Relaxed structures: In0.0625Ga0.9375As0.5625Sb0.4375/In0.125Al0.75Ga0.125As0.6875Sb0.3125 on InP(001)

Each layer is strained to the substrate's lattice, and an alloy is one quasirandom cell.

Bulk In0.125Al0.75Ga0.125As0.6875Sb0.3125, strained in its (001) plane (12 Al, 11 As, 2 Ga, 2 In and 5 Sb atoms), relaxed in r2SCAN+rVV10:
32
Lattice="8.3226 0 0 0 8.3226 0 0 0 11.6925" pbc="T T T"
Al 0.09 0.015 0.646
Al 4.065 0.026 0.665
Al 4.167 4.13 0.719
Al 8.32 4.148 0.698
As 2.073 0.017 2.084
Sb 6.242 0.022 2.12
As 2.067 4.149 2.099
As 6.259 4.115 2.107
Ga 2.089 6.267 3.449
Al 2.007 2.058 3.513
Al 6.221 6.127 3.532
Al 6.336 2.167 3.628
As 0.033 1.975 5.006
Sb 0.025 6.33 5.036
Sb 4.145 2.079 5.085
Sb 4.121 6.25 5.115
Al 8.314 0.11 6.641
In 0.089 4.057 6.569
Al 4.176 0.028 6.735
Al 4.047 4.145 6.671
As 2.062 0.118 8.039
As 6.263 0.028 8.13
As 2.143 4.045 8.146
Sb 6.178 4.162 8.193
In 2.079 6.255 9.53
Al 2.092 2.067 9.56
Ga 6.249 6.35 9.633
Al 6.236 1.98 9.659
As 0.035 2.081 10.969
As 4.129 2.069 10.984
As 8.264 6.246 11.051
As 4.223 6.252 11.068

A superlattice of the two layers (19 Al, 30 As, 25 Ga, 4 In and 18 Sb atoms), relaxed in r2SCAN:
96
Lattice="8.3226 0 0 0 8.3226 0 0 0 35.1506" pbc="T T T"
Ga 4.164 0.036 0.847
In 0.001 0.09 0.778
Ga 8.26 4.088 0.785
Ga 4.228 4.137 0.852
As 2.167 0.037 2.289
As 6.16 0.028 2.278
Sb 2.074 4.137 2.315
As 6.25 4.127 2.264
Ga 6.18 6.256 3.613
Ga 6.224 2.058 3.704
Ga 2.164 6.359 3.703
Ga 2.101 1.976 3.795
As 4.181 2.043 5.127
As 8.309 2.01 5.117
As 4.189 6.288 5.089
Sb 8.314 6.286 5.16
Ga 4.166 4.171 6.385
Ga 0.002 4.029 6.511
Ga 4.179 0.005 6.569
Ga 8.309 0.106 6.691
As 2.12 0.041 8.026
As 6.205 0.042 8.012
Sb 2.134 4.133 8.007
Sb 6.194 4.132 8.009
Ga 2.103 6.338 9.444
Ga 6.221 6.36 9.411
Ga 6.12 1.972 9.522
Ga 2.211 1.998 9.552
As 4.186 2.003 11.041
Sb 8.305 2.083 10.968
Sb 8.301 6.236 10.961
Sb 4.183 6.297 11.038
Ga 4.257 4.043 12.418
Ga 8.196 4.159 12.528
Ga 4.166 0.098 12.619
In 0.004 8.319 12.762
Sb 2.107 4.135 13.914
As 6.184 4.127 13.976
As 2.225 0.038 14.148
As 6.102 0.026 14.144
Ga 6.097 6.204 15.402
Ga 2.233 6.265 15.432
Ga 2.101 2.072 15.531
Ga 6.204 2.111 15.491
Sb 0.004 6.217 16.816
As 4.152 2.125 16.919
As 8.318 2.104 16.868
As 4.16 6.191 16.949
Al 4.086 0.018 18.212
Al 0.071 0.089 18.264
Al 0.011 4.071 18.365
Al 4.147 4.13 18.37
As 2.092 0.035 19.665
Sb 6.223 0.01 19.733
As 6.251 4.109 19.744
As 2.07 4.128 19.765
Ga 2.085 6.283 21.061
Al 2.024 2.038 21.154
Al 6.221 6.123 21.159
Al 6.32 2.153 21.253
As 0.028 1.963 22.623
Sb 4.15 2.072 22.734
Sb 4.117 6.25 22.736
Sb 0.025 6.334 22.657
In 0.085 4.052 24.188
Al 8.31 0.108 24.266
Al 4.044 4.149 24.303
Al 4.177 0.018 24.368
As 2.058 0.113 25.66
As 6.264 0.024 25.757
As 2.138 4.044 25.774
Sb 6.176 4.161 25.831
Al 2.089 2.058 27.182
In 2.076 6.258 27.157
Al 6.235 1.969 27.292
Ga 6.249 6.357 27.269
As 4.121 2.045 28.611
As 0.04 2.071 28.598
As 4.217 6.272 28.704
As 8.268 6.254 28.684
Al 0.108 0.014 29.986
Al 4.048 0.03 30.036
Al 4.164 4.125 29.999
Al 8.318 4.148 30.003
As 2.081 4.149 31.377
As 6.239 4.111 31.382
As 2.056 0.016 31.49
Sb 6.261 0.04 31.455
Al 6.216 6.117 32.805
Ga 2.099 6.201 32.806
Al 1.993 2.129 32.86
Al 6.345 2.2 32.945
Sb 8.316 6.145 34.341
Sb 4.156 2.102 34.4
As 0.019 2.203 34.356
Sb 4.164 6.231 34.442
